Relaxed structures from a DFT study of the etch step (*O)3Si(CH3) + HCl(g) → (*O)2SiCl(CH3) + *OH (HCl breaking the Si-O back bond) on α-cristobalite SiO2(101) with 4.9 single silanols per nm²

They can include metastable forms, forms that only their symmetry keeps from distorting, and reference structures, such as a clean host or a free molecule. Many lattices were held, and may come from another functional. Learned potentials proposed many of the starting structures, and made any amorphous part.

A slab (1 C, 1 Cl, 19 H, 63 O and 32 Si atoms), relaxed in r2SCAN+rVV10 with the first 40 atoms held:
116
Lattice="12.8567 0 0 -2.0524 12.6918 0 0 0 22.5" pbc="T T F"
H 7.08 2.814 6
H 3.353 5.987 6
H -0.375 9.16 6
H 8.755 12.333 6
H 1.73 0.184 6.474
H 10.859 3.357 6.474
H 7.132 6.53 6.474
H 3.405 9.703 6.474
O 5.86 1.102 7.332
O 2.133 4.275 7.332
O 11.262 7.448 7.332
O 7.535 10.621 7.332
Si 6.589 2.542 7.355
Si 2.862 5.715 7.355
Si -0.866 8.888 7.355
Si 8.264 12.061 7.355
Si 2.254 0.294 7.843
O 9.266 0.518 7.774
Si 11.383 3.467 7.843
O 5.539 3.691 7.774
Si 7.656 6.64 7.843
O 1.812 6.864 7.774
Si 3.929 9.813 7.843
O 10.942 10.037 7.774
O 0 2.816 7.898
O 9.129 5.989 7.898
O 5.402 9.162 7.898
O 1.675 12.335 7.898
Si 5.232 0.017 8.345
O 2.383 1.84 8.29
Si 1.505 3.19 8.345
O 11.512 5.013 8.29
Si 10.634 6.363 8.345
O 7.785 8.186 8.29
Si 6.907 9.536 8.345
O 4.058 11.358 8.29
O 7.806 2.577 8.414
O 4.078 5.75 8.414
O 0.351 8.923 8.414
O 9.48 12.096 8.414
Si 5.38 4.894 8.846
Si 9.105 1.718 8.855
O 10.408 2.67 8.869
O 6.679 5.852 8.862
Si 1.651 8.066 8.855
O 2.953 9.023 8.864
Si 10.777 11.238 8.85
O -0.772 12.189 8.867
O 1.522 3.844 9.819
O 10.658 7.043 9.807
O 6.98 10.156 9.823
O 5.26 0.614 9.856
O 5.204 4.292 10.329
O 10.547 10.669 10.342
O 8.897 1.129 10.359
O 1.461 7.498 10.356
H 5.423 12.03 10.84
O 0.019 2.226 11.235
O 9.096 5.491 11.209
Si 9.948 6.866 11.239
Si 6.228 10.017 11.245
Si 4.582 0.516 11.325
Si 0.822 3.633 11.252
O 5.394 8.637 11.329
O 5.193 11.257 11.372
O 1.739 11.801 11.429
O 3.551 1.751 11.541
O -0.186 4.861 11.55
O 8.969 8.109 11.553
Si 9.389 1.478 11.879
Si 5.668 4.588 11.853
Si 1.914 7.728 11.897
Si 11.032 10.91 11.867
O 9.563 3.069 12.084
O 7.13 3.967 12.147
O 5.794 6.169 12.128
O -0.36 10.268 12.07
O 10.83 0.818 12.168
O 3.38 7.116 12.165
O -1.693 12.483 12.209
Si 8.674 4.396 12.331
O 2.006 9.296 12.27
Si 12.391 1.168 12.372
O 1.957 3.649 12.403
O 11.102 6.837 12.377
Si 4.928 7.507 12.4
O 7.37 10.061 12.394
Si 1.168 10.668 12.426
O 5.713 0.68 12.457
Si 3.331 2.852 12.722
Si -0.433 5.964 12.714
Si 8.693 9.192 12.73
O 4.577 3.876 12.806
O 0.84 6.955 12.836
O 8.318 0.849 12.896
O 9.973 10.18 12.853
Si 6.88 0.52 13.564
O -0.206 1.822 13.842
O 8.943 5.02 13.81
O 5.144 8.037 13.914
H 4.783 10.762 13.854
O 1.316 11.289 13.921
H 9.863 4.992 14.116
O -0.804 5.221 14.118
O 8.342 8.43 14.126
H 0.696 1.75 14.184
O 3.054 2.155 14.164
H 6.055 8.191 14.2
H -0.374 4.379 14.309
H 8.73 7.561 14.278
C 4.8 11.638 14.501
H 3.823 1.835 14.649
H 1.068 10.733 14.664
Cl 6.511 2.022 14.946
H 3.911 11.61 15.135
H 5.68 11.576 15.148
